Relaxed structures from a DFT study of the aqueous cleavage of the Si-Si bond of SiH2(SiH3)-SiH3 (a cluster model of silicon) by NH2O⁻; 3 further explicit waters

They can include metastable forms and fragments. Learned potentials proposed many of the starting structures.

The reactants' complex (16 H, 1 N, 4 O and 3 Si atoms, charge -1, singlet), relaxed in B3LYP-D4 in a continuum of water:
24
pbc="F F F"
Si 1.032 1.439 -2.011
Si 2.161 0.855 -0.056
Si 2.375 -1.459 0.203
O -0.257 0.093 0.212
N -1.032 1.107 0.843
O -1.87 -1.055 -1.484
O -3.275 -0.062 1.844
O -0.933 -1.884 1.851
H 0.627 0.225 -2.768
H 1.869 2.249 -2.949
H -0.183 2.254 -1.74
H 3.578 1.362 -0.196
H 1.69 1.577 1.157
H 3.732 -1.934 -0.197
H 2.177 -1.873 1.619
H 1.394 -2.2 -0.631
H -1.169 1.861 0.159
H -0.445 1.527 1.575
H -1.223 -0.598 -0.848
H -1.535 -0.848 -2.368
H -3.809 -0.316 1.077
H -2.476 0.428 1.453
H -0.593 -1.181 1.217
H -1.835 -1.567 2.038

The products' complex (16 H, 1 N, 4 O and 3 Si atoms, charge -1, singlet), relaxed in B3LYP-D4 in a continuum of water:
24
pbc="F F F"
Si -1.504 -1.762 1.461
Si -1.955 -0.139 -0.204
Si 2.015 -1.711 -0.731
O -0.183 0.457 -0.288
N 0.311 1.17 0.832
O -3.666 -0.658 -0.375
O 2.551 2.465 -0.08
O 0.72 1.995 -2.301
H -1.582 -3.138 0.885
H -0.18 -1.682 2.148
H -2.531 -1.735 2.549
H -2.323 1.225 0.321
H -1.733 -0.483 -1.641
H 0.705 -2.4 -0.774
H 2.142 -0.749 -1.848
H 3.078 -2.742 -0.892
H 0.461 0.494 1.591
H 1.473 2.355 -1.794
H -4.209 -0.461 0.403
H 1.747 2.017 0.331
H 2.57 3.351 0.311
H -0.441 1.794 1.157
H 2.226 -1.045 0.573
H 0.308 1.381 -1.635

An intermediate (16 H, 1 N, 4 O and 3 Si atoms, charge -1, singlet), relaxed in B3LYP-D4 in a continuum of water:
24
pbc="F F F"
Si 2.548 0.866 -0.519
Si 0.338 1.306 -1.199
Si -0.591 -0.111 -2.827
O -0.29 0.226 0.286
N -1.691 0.248 0.542
O -2.028 -0.969 2.992
O 0.594 0.293 2.872
O 0.399 -2.38 0.255
H 2.785 -0.123 0.572
H 3.213 2.132 -0.087
H 3.316 0.387 -1.706
H 0.923 2.21 -2.348
H -0.52 2.413 -0.656
H -1.433 -1.24 -2.329
H -1.432 0.636 -3.808
H 0.514 -0.729 -3.62
H -2.161 -0.189 -0.261
H -1.984 1.234 0.533
H -1.971 -0.562 2.075
H -1.909 -1.92 2.849
H 0.392 0.333 1.904
H -0.197 -0.161 3.219
H 1.021 -2.488 0.989
H 0.164 -1.414 0.271

An intermediate (16 H, 1 N, 4 O and 3 Si atoms, charge -1, singlet), relaxed in B3LYP-D4 in a continuum of water:
24
pbc="F F F"
Si -1.213 -1.395 0.15
Si 1.117 -1.529 -0.132
Si 0.902 -0.157 3.243
O 1.467 -1.708 -1.787
N 1.053 -0.552 -2.539
O -2.767 1.767 -2.002
O -0.089 1.855 -1.481
O 0.321 2.453 1.209
H -1.644 -0.129 0.792
H -1.695 -2.534 0.975
H -1.883 -1.49 -1.178
H 1.849 -0.33 0.337
H 1.695 -2.775 0.422
H 2.32 -0.605 3.604
H 0.595 -1.365 2.336
H 0.22 -0.73 4.488
H 0.39 -0.908 -3.235
H 1.887 -0.268 -3.064
H -3.145 1.052 -1.471
H -1.802 1.764 -1.778
H 0.339 1.008 -1.755
H 0.102 1.977 -0.521
H -0.494 2.882 1.514
H 0.475 1.718 1.876

A reactant or product on its own (7 H, 1 N, 1 O and 2 Si atoms, singlet), relaxed in B3LYP-D4 in a continuum of water:
11
pbc="F F F"
N 2.392 0.317 0.528
O 0.957 0.498 0.63
Si 0.151 -0.451 -0.498
Si -2.126 0.004 -0.146
H 2.681 0.043 1.473
H 2.758 1.264 0.391
H 0.586 -0.084 -1.871
H 0.474 -1.885 -0.278
H -2.408 1.449 -0.351
H -2.528 -0.372 1.234
H -2.936 -0.783 -1.113
